Relaxed point defects in CaO3 (Aea2)

Each is one defect in a periodic cell, named by the atoms that it adds and removes. Nearby atoms may have rearranged, and its site needn't be the most stable one. Unless it was free, the lattice is the bulk crystal's, which may come from another functional.

O in place of one Ca atom (Ca15O49, charge -2), loosely relaxed in r2SCAN:
64
Lattice="5.6564 6.08 -5.6068 5.6564 -6.08 -5.6068 -5.6564 6.08 -5.6068" pbc="T T T"
Ca 5.56 3.14 -14.084
Ca 2.951 6.107 -14.094
O 3.661 8.214 -13.341
O 5.012 5.275 -13.193
O 5.706 3.072 -11.399
O 2.839 6.079 -11.385
Ca 5.599 0.044 -11.204
Ca 2.787 3.063 -11.224
Ca 5.645 6.052 -11.086
O 7.672 1.006 -10.568
O 2.324 0.948 -10.503
O 4.886 2.227 -10.55
O 6.479 3.925 -10.503
O 0.812 4.076 -10.512
O 3.555 5.178 -10.493
O 2.092 6.991 -10.527
O 0.832 9.746 -10.518
O 10.027 -0.496 -10.244
O 5.679 0.013 -8.618
O 2.784 2.996 -8.628
O -0.041 6.1 -8.619
Ca 2.742 -0.043 -8.455
Ca 0.049 3.011 -8.467
Ca 5.701 -3.02 -8.367
O 0.189 0.094 -8.392
Ca 5.637 3.065 -8.392
Ca 2.834 6.131 -8.351
Ca -2.859 6.035 -8.318
O 4.872 5.178 -7.852
O 2.048 -2.194 -7.758
O 7.79 -2.063 -7.75
O 6.464 0.894 -7.764
O 3.568 2.101 -7.784
O 0.645 7.071 -7.79
O 4.888 -0.84 -7.736
O 2.095 3.926 -7.742
O -0.71 5.157 -7.722
O -2.107 8.233 -7.723
O 0.859 1.005 -7.468
O 2.297 6.125 -5.946
O 5.756 -2.952 -5.788
O -0.001 3.04 -5.76
O 5.581 2.994 -5.786
O -2.661 6.109 -5.765
O 2.836 -0.043 -5.746
Ca 2.692 2.841 -5.702
Ca 2.883 -3.022 -5.643
Ca 5.668 0.057 -5.637
Ca -2.771 3.018 -5.624
O 3.27 4.973 -5.027
O 4.942 -3.768 -4.941
O 3.64 -0.912 -4.904
O -0.728 2.135 -4.874
O 4.768 2.095 -4.936
O 0.747 3.938 -4.904
O -2.022 5.108 -4.896
O 2.079 0.797 -4.824
O 0.006 -0.001 -3.06
O 2.885 -3.072 -2.997
O -2.782 3.047 -3.007
O 2.865 3.088 -3.001
O 0.77 0.928 -2.245
O 2.095 -2.219 -2.125
O -2.018 2.181 -2.124

O in place of one Ca atom (Ca15O49, charge -4), loosely relaxed in r2SCAN:
64
Lattice="5.6564 6.08 -5.6068 5.6564 -6.08 -5.6068 -5.6564 6.08 -5.6068" pbc="T T T"
Ca 2.992 6.113 -14.091
O 7.616 3.908 -13.444
O 3.541 8.313 -13.386
O 2.24 3.976 -13.054
O 5.001 5.256 -13.129
O 8.077 0.83 -11.704
O 5.699 3.032 -11.406
O 2.829 6.098 -11.357
O 0.152 3.162 -11.302
Ca 0.099 5.94 -11.213
Ca 2.963 3.022 -11.072
O 6.409 3.984 -10.552
O 2.314 0.891 -10.482
O 5.026 2.091 -10.523
O 3.622 5.27 -10.459
O 2.063 6.995 -10.504
O 0.755 9.861 -10.538
O 0.965 3.986 -10.379
O 7.785 1.229 -10.309
O -0.278 6.133 -8.684
O 5.634 0.027 -8.6
O 2.885 3.044 -8.642
O 8.37 3.113 -8.58
Ca -0.263 9.251 -8.559
Ca 2.872 -0.084 -8.489
O 0.041 0.033 -8.482
Ca 0.083 3.005 -8.395
Ca 5.761 3.014 -8.423
O -2.836 9.063 -8.358
Ca -2.82 6.069 -8.338
Ca 2.982 6.346 -8.241
O 3.847 -3.598 -7.864
O 4.953 5.158 -7.898
O 0.608 7.004 -7.936
O 4.951 -0.958 -7.761
O 3.636 2.121 -7.799
O 2.205 4.008 -7.787
O 6.459 0.827 -7.708
O 0.9 0.904 -7.678
O -0.736 5.112 -7.741
O -2.08 8.127 -7.534
O -0.427 2.779 -5.933
O 2.832 0.022 -5.804
O 5.662 2.955 -5.837
O -2.626 6.101 -5.771
Ca 2.83 -3.041 -5.737
Ca 2.98 3.08 -5.703
Ca -2.84 3.1 -5.595
Ca 0.404 6.025 -5.604
Ca 0.068 0.064 -5.52
O 0.622 3.6 -5.384
O 3.582 -0.891 -4.961
O 4.935 1.962 -5.025
O 4.885 -3.631 -4.861
O 2.157 0.959 -4.907
O -1.852 5.171 -4.939
O -0.94 2.006 -4.809
O 3.761 4.765 -4.491
O 2.263 4.688 -4.412
O 0.095 -0.02 -3.101
O -2.8 3.138 -3.093
Ca 0.341 3.147 -2.997
O 0.785 0.965 -2.284
O 2.038 -2.074 -2.037

O in place of one Ca atom (Ca15O49, charge -1, atomic moments summing to 0.9 μB), loosely relaxed in r2SCAN:
64
Lattice="5.6564 6.08 -5.6068 5.6564 -6.08 -5.6068 -5.6564 6.08 -5.6068" pbc="T T T"
Ca 5.559 3.156 -14.079
Ca 2.953 6.115 -14.075
O 3.649 8.227 -13.347
O 5.005 5.283 -13.192
O 5.691 3.077 -11.387
O 2.831 6.094 -11.372
Ca 5.622 0.033 -11.204
Ca 2.822 3.084 -11.228
Ca 5.651 6.051 -11.09
O 7.693 0.981 -10.56
O 0.82 9.793 -10.557
O 2.297 0.965 -10.515
O 4.898 2.204 -10.541
O 6.466 3.926 -10.492
O 0.806 4.046 -10.534
O 3.552 5.212 -10.466
O 2.073 7.008 -10.529
O 10.057 -0.537 -10.254
O 5.675 0.017 -8.615
O 2.803 2.999 -8.63
O -0.032 6.099 -8.614
O 5.668 6.058 -8.606
Ca 2.742 -0.033 -8.455
Ca 0.054 2.986 -8.486
O 0.179 0.104 -8.39
Ca 5.642 3.044 -8.396
Ca 2.769 6.134 -8.357
Ca 5.706 -3.016 -8.346
Ca -2.796 6.033 -8.317
O 2.051 -2.192 -7.769
O 6.467 0.885 -7.759
O 3.575 2.103 -7.777
O 2.091 3.918 -7.754
O 4.868 5.199 -7.827
O 0.626 7.087 -7.783
O 3.628 8.248 -7.75
O 7.792 -2.056 -7.75
O 4.884 -0.84 -7.743
O -0.677 5.139 -7.718
O -2.105 8.245 -7.737
O 0.862 1.003 -7.466
O 2.342 6.123 -5.949
O 5.72 -2.953 -5.805
O 5.617 3.012 -5.807
O -2.718 6.122 -5.772
Ca 2.868 -3.027 -5.65
O 2.842 -0.049 -5.727
Ca 2.647 2.815 -5.711
O 0 3.028 -5.736
Ca 5.661 0.039 -5.637
Ca -2.741 3.019 -5.624
O 3.313 4.958 -5.071
O 4.931 -3.782 -4.965
O 4.787 2.137 -4.976
O 3.644 -0.928 -4.896
O 0.735 3.944 -4.887
O -2.042 5.142 -4.917
O 2.082 0.78 -4.798
O -0.719 2.123 -4.844
O 2.868 -3.06 -2.997
O -2.782 3.049 -3.019
O 2.848 3.089 -3.008
O 0.763 0.879 -2.215
O 2.091 -2.2 -2.12

O in place of one Ca atom (Ca15O49, charge -3, atomic moments summing to 0.8 μB), loosely relaxed in r2SCAN:
64
Lattice="5.6564 6.08 -5.6068 5.6564 -6.08 -5.6068 -5.6564 6.08 -5.6068" pbc="T T T"
Ca 2.992 6.125 -14.09
O 7.621 3.848 -13.395
O 2.142 4.051 -13.291
O 5.032 5.277 -13.143
O 7.908 0.568 -11.648
O 5.709 3.031 -11.427
O 2.863 6.092 -11.371
Ca 8.424 2.818 -11.277
Ca 2.834 3.096 -11.193
O 4.874 2.203 -10.571
O 0.815 9.785 -10.566
O 10.009 -0.331 -10.516
O 2.346 0.957 -10.496
O 6.45 3.924 -10.544
O 0.875 4.048 -10.455
O 3.615 5.234 -10.465
O 2.06 6.956 -10.516
O 7.524 0.952 -10.269
O 5.686 6.039 -8.686
O -0.351 6.13 -8.71
O 5.63 -0.019 -8.585
O 2.763 3 -8.624
Ca -0.213 9.252 -8.572
Ca 2.738 -0.082 -8.459
Ca 0.066 3.014 -8.461
Ca 5.781 -3.005 -8.376
O 0.155 0.072 -8.409
Ca 5.696 2.968 -8.429
Ca -2.908 6.014 -8.329
Ca 2.86 6.2 -8.236
O 0.511 7.027 -7.971
O 4.889 5.089 -7.933
O 3.564 2.115 -7.789
O -0.791 5.107 -7.759
O 4.838 -0.896 -7.725
O 6.449 0.805 -7.702
O -1.981 2.17 -7.696
O 2.12 3.968 -7.738
O -2.181 8.208 -7.69
O 0.86 1.002 -7.528
O 5.8 -2.942 -5.761
O 2.804 -0.044 -5.78
O 5.604 2.981 -5.84
O 0.111 3.075 -5.789
O -2.631 6.133 -5.774
Ca 2.869 3.017 -5.668
Ca 0.024 6.156 -5.685
Ca 5.621 -0.064 -5.611
Ca -2.791 3.016 -5.593
Ca 0.064 0.021 -5.472
O 3.511 -1.012 -4.965
O 4.852 2.014 -5.015
O 4.927 -3.719 -4.94
O 2.159 0.898 -4.862
O -0.665 2.21 -4.904
O 0.836 4 -4.935
O -1.987 5.121 -4.924
O 3.827 4.627 -4.381
O -2.838 3.068 -3.064
O 2.884 -3.045 -2.958
O 2.625 2.956 -2.92
O 0.716 0.888 -2.203
O -1.955 2.281 -2.226
O 2.068 -2.221 -2.081

O in place of one Ca atom (Ca15O49, charge +1, atomic moments summing to 0.8 μB), loosely relaxed in r2SCAN:
64
Lattice="5.6564 6.08 -5.6068 5.6564 -6.08 -5.6068 -5.6564 6.08 -5.6068" pbc="T T T"
Ca 5.594 3.069 -14.023
Ca 2.893 6.149 -13.962
O 4.921 5.207 -13.258
O 5.623 3.021 -11.383
O 2.8 6.103 -11.395
Ca 5.627 -0.026 -11.187
Ca 8.474 3.04 -11.232
Ca 2.867 3.132 -11.219
O 7.703 0.921 -10.474
O 2.141 0.968 -10.519
O 4.868 2.119 -10.527
O 6.391 3.89 -10.507
O 0.79 3.991 -10.542
O 3.562 5.259 -10.492
O 2.039 7.004 -10.548
O 0.848 9.748 -10.515
O 5.639 -0.013 -8.602
O 2.809 3.034 -8.584
O 8.469 3.043 -8.593
O 5.67 6.04 -8.614
O -0.052 6.066 -8.567
O 0.032 0.049 -8.489
Ca 5.688 -3.021 -8.353
Ca 2.734 -0.018 -8.367
Ca 0.056 3.037 -8.413
Ca 5.643 2.977 -8.394
Ca -2.807 6.04 -8.391
Ca 2.738 6.162 -8.402
O 4.852 5.177 -7.899
O 2.048 -2.182 -7.732
O 7.763 -2.071 -7.734
O 4.86 -0.881 -7.741
O 6.413 0.855 -7.731
O 3.542 2.123 -7.719
O -2.033 2.185 -7.743
O 2.118 3.973 -7.715
O -0.761 5.15 -7.686
O 0.631 7.016 -7.723
O -2.137 8.239 -7.731
O 3.609 8.254 -7.745
O 0.746 0.937 -7.587
O 2.364 6.214 -5.94
O 5.662 -2.993 -5.764
O 2.827 -0.023 -5.766
O 5.645 2.961 -5.76
O 0.059 3.026 -5.724
O -2.926 6.129 -5.724
Ca 0.027 -0.023 -5.554
Ca 5.614 0.01 -5.618
Ca -2.732 3.005 -5.628
Ca 2.743 2.987 -5.629
O 5.141 5.739 -5.363
O 4.919 -3.822 -4.918
O 3.57 -0.932 -4.911
O 2.091 0.862 -4.879
O -0.695 2.126 -4.865
O 4.803 2.108 -4.928
O 4.152 5.13 -4.93
O -2.157 5.218 -4.928
O 0.752 3.952 -4.84
O -2.817 3.051 -2.999
O 2.799 3.071 -2.998
O 0.712 0.833 -2.184
O 2.053 -2.167 -2.108
